Relaxed crystal structures

ThOI2 (R3m), relaxed in r2SCAN+rVV10:
{"group": "R3m", "cell": {"a": 4.031, "c": 24.549}, "sites": [["Th", "3a", 0, 0, 0], ["O", "3a", 0, 0, 0.6667], ["I", "3a", 0, 0, 0.4299], ["I", "3a", 0, 0, 0.2369]]}

ThOI2 (Cmcm), relaxed in r2SCAN+rVV10:
{"group": "Cmcm", "cell": {"a": 6.285, "b": 20.402, "c": 4.189}, "sites": [["Th", "4c", 0, 0.0778, 0.25], ["O", "4c", 0, 0.9638, 0.25], ["I", "4c", 0, 0.8006, 0.25], ["I", "4c", 0, 0.5911, 0.25]]}

ThOBr2 (R3m), relaxed in r2SCAN+rVV10:
{"group": "R3m", "cell": {"a": 3.972, "c": 22.033}, "sites": [["Th", "3a", 0, 0, 0], ["O", "3a", 0, 0, 0.6667], ["Br", "3a", 0, 0, 0.4293], ["Br", "3a", 0, 0, 0.2374]]}

ZrOI2 (R3m), relaxed in r2SCAN+rVV10:
{"group": "R3m", "cell": {"a": 3.726, "c": 24.178}, "sites": [["Zr", "3a", 0, 0, 0], ["O", "3a", 0, 0, 0.6667], ["I", "3a", 0, 0, 0.4267], ["I", "3a", 0, 0, 0.24]]}

ThOI2 (P63/mmc), relaxed in r2SCAN+rVV10:
{"group": "P6_3/mmc", "cell": {"a": 4.031, "c": 16.388}, "sites": [["Th", "2c", "1/3", "2/3", 0.25], ["O", "2b", 0, 0, 0.25], ["I", "4f", "1/3", "2/3", 0.6054]]}

ThOCl2 (R3m), relaxed in r2SCAN+rVV10:
{"group": "R3m", "cell": {"a": 3.947, "c": 20.179}, "sites": [["Th", "3a", 0, 0, 0], ["O", "3a", 0, 0, 0.6666], ["Cl", "3a", 0, 0, 0.4284], ["Cl", "3a", 0, 0, 0.2381]]}

ThOI2 (R3m), relaxed in optB86b-vdW:
{"group": "R3m", "cell": {"a": 4.032, "c": 24.455}, "sites": [["Th", "3a", 0, 0, 0], ["O", "3a", 0, 0, 0.6667], ["I", "3a", 0, 0, 0.4302], ["I", "3a", 0, 0, 0.2366]]}
